Relaxed structures from a DFT study of these cases:
- an inhibitor layer of trimethoxy(phenyl)silane (bound by SiPh(OMe)3 + H* → SiC8H11O2* + CH4O) on amorphous Al2O3 with 7.2 OH per nm²
- a full inhibitor layer of trimethoxy(phenyl)silane (bound by SiPh(OMe)3 + H* → SiC8H11O2* + CH4O) on amorphous Al2O3 with 7.2 OH per nm²

They can include metastable forms and reference structures, such as a clean host or a free molecule. Learned potentials proposed many of the starting structures, and made any amorphous part.

A slab (Al36C16H34O65Si2), relaxed in r2SCAN+rVV10 with the first 52 atoms held:
153
Lattice="10.3634 0 0 -0.0736 10.699 0 0 0 32.5" pbc="T T F"
H 0.559 4.656 6
H 9.607 0.713 6.199
H 5.632 10.403 6.731
O 0.467 5.129 6.829
O 9.748 10.666 6.761
H 9.216 6.821 7.071
O 5.081 10.394 7.52
H 5.85 3.325 7.611
H 1.074 0.032 7.696
O 8.667 6.339 7.703
O 9.895 2.857 7.856
O 7.309 9.059 7.923
O 7.394 1.112 8.008
O 5.21 2.731 8.013
O 2.407 3.369 8.13
Al 9.449 4.684 8.081
Al 1.776 5.05 8.104
O 2.843 6.349 8.106
Al 8.641 10.293 8.097
O 1.708 0.529 8.281
Al 1.059 2.227 8.485
Al 5.694 1.061 8.626
O 7.882 4.029 8.639
O 9.609 8.793 8.656
Al 8.473 2.212 8.85
Al 5.698 9.097 8.78
Al 8.071 7.672 8.858
O 3.776 9.044 9.201
Al 3.864 3.176 9.336
O 0.419 4.942 9.326
O 9.387 0.712 9.424
Al 3.141 7.388 9.432
O 4.031 1.361 9.509
O 6.329 7.542 9.528
Al 2.936 10.63 9.5
O 5.972 10.427 9.972
Al 6.879 4.149 10.114
O 0.801 2.328 10.245
O 5.134 4.168 10.174
Al 10.305 8.272 10.16
O 1.593 7.613 10.329
O 9.011 7.104 10.36
O 7.605 2.534 10.503
O 2.728 4.054 10.619
Al 0.226 0.58 10.739
O 4.096 6.629 10.674
Al 0.954 4.024 10.781
O 1.936 10.629 10.955
O 7.274 5.504 11.122
Al 5.875 6.843 11.183
O 9.971 9.604 11.252
Al 4.009 4.947 11.604
Al 5.879 10.123 11.643
Al 8.891 5.931 11.701
O 10.058 4.544 11.959
Al 8.01 1.817 12.09
Al 1.991 7.26 12.088
O 9.743 1.335 12.208
O 6.364 8.45 12.189
O 4.38 10.536 12.511
O 6.884 0.551 12.576
O 2.471 5.638 12.577
O 5.25 5.956 12.609
O 0.271 7.427 12.669
Al 2.542 10.396 12.681
O 4.509 3.569 12.777
Al 10.095 9.127 12.897
O 2.726 8.545 13.057
O 7.623 3.109 13.194
O 2.301 1.43 13.319
O 8.623 5.931 13.511
O 0.877 10.231 13.529
Al 0.396 1.209 13.706
Al 3.484 2.589 13.829
Al 6.006 3.331 13.792
Al 9.697 4.379 13.82
Al 7.064 8.508 13.864
Al 5.339 0.233 14.047
O 8.813 8.63 13.959
Al 2.281 5.364 14.346
Al 5.144 6.143 14.31
O 0.294 2.91 14.378
O 5.055 1.908 14.508
O 0.557 5.521 14.545
Al 9.975 7.052 14.464
H 1.262 3.254 14.687
O 2.602 3.725 14.806
O 3.516 6.592 14.803
O 6.502 7.145 14.796
O 6.606 9.984 14.782
O 9.396 0.907 14.91
O 6.053 4.718 14.92
Al 2.849 8.327 14.923
O 3.888 9.964 14.935
Al 7.65 5.64 15.09
O 0.99 8.067 15.193
O 8.661 4.149 15.348
Al 8.037 10.638 15.645
Al 9.15 2.505 15.806
O 8.863 6.756 15.937
H 3.945 10.026 15.901
H 0.795 8.22 16.142
O 7.578 1.573 16.295
H 8.595 7.605 16.352
O 3.108 8.429 16.701
H 2.549 1.526 16.848
O 8.48 9.432 16.803
H 6.944 1.785 16.98
H 1.667 0.009 17.193
O 10.09 2.491 17.248
O 2.608 5.942 17.397
C 2.307 0.788 17.624
H 8.974 9.792 17.553
H 1.279 4.406 17.761
Si 2.52 7.509 17.863
H 3.226 0.31 17.971
H 2.989 4.014 17.989
O 0.93 7.985 18.001
C 2.231 4.786 18.136
H 10.18 6.247 18.29
O 1.692 1.426 18.736
Si 0.116 1.87 18.658
C 0.004 7.212 18.766
H 9.425 7.758 18.818
O 9.519 0.538 18.884
H 8.41 3.861 19.216
H 2.138 4.991 19.207
H 4.593 5.991 19.361
C 3.352 7.744 19.505
H 0.377 7.048 19.782
C 10.242 3.084 20.042
C 9.129 3.934 20.026
C 4.329 6.853 19.965
H 2.292 9.562 19.971
H 8.606 9.86 20.145
C 9.47 10.525 20.118
H 0.018 9.926 20.202
C 3.039 8.849 20.307
H 9.486 0.511 20.97
C 8.943 4.895 21.012
H 8.082 5.553 20.972
H 1.681 2.594 21.106
C 0.8 3.227 21.086
C 4.963 7.052 21.186
H 5.71 6.346 21.53
C 3.673 9.055 21.526
C 9.872 5.023 22.039
C 4.636 8.154 21.967
C 0.62 4.188 22.074
H 3.415 9.916 22.132
H 9.736 5.777 22.804
H 1.352 4.294 22.866
H 5.129 8.309 22.92
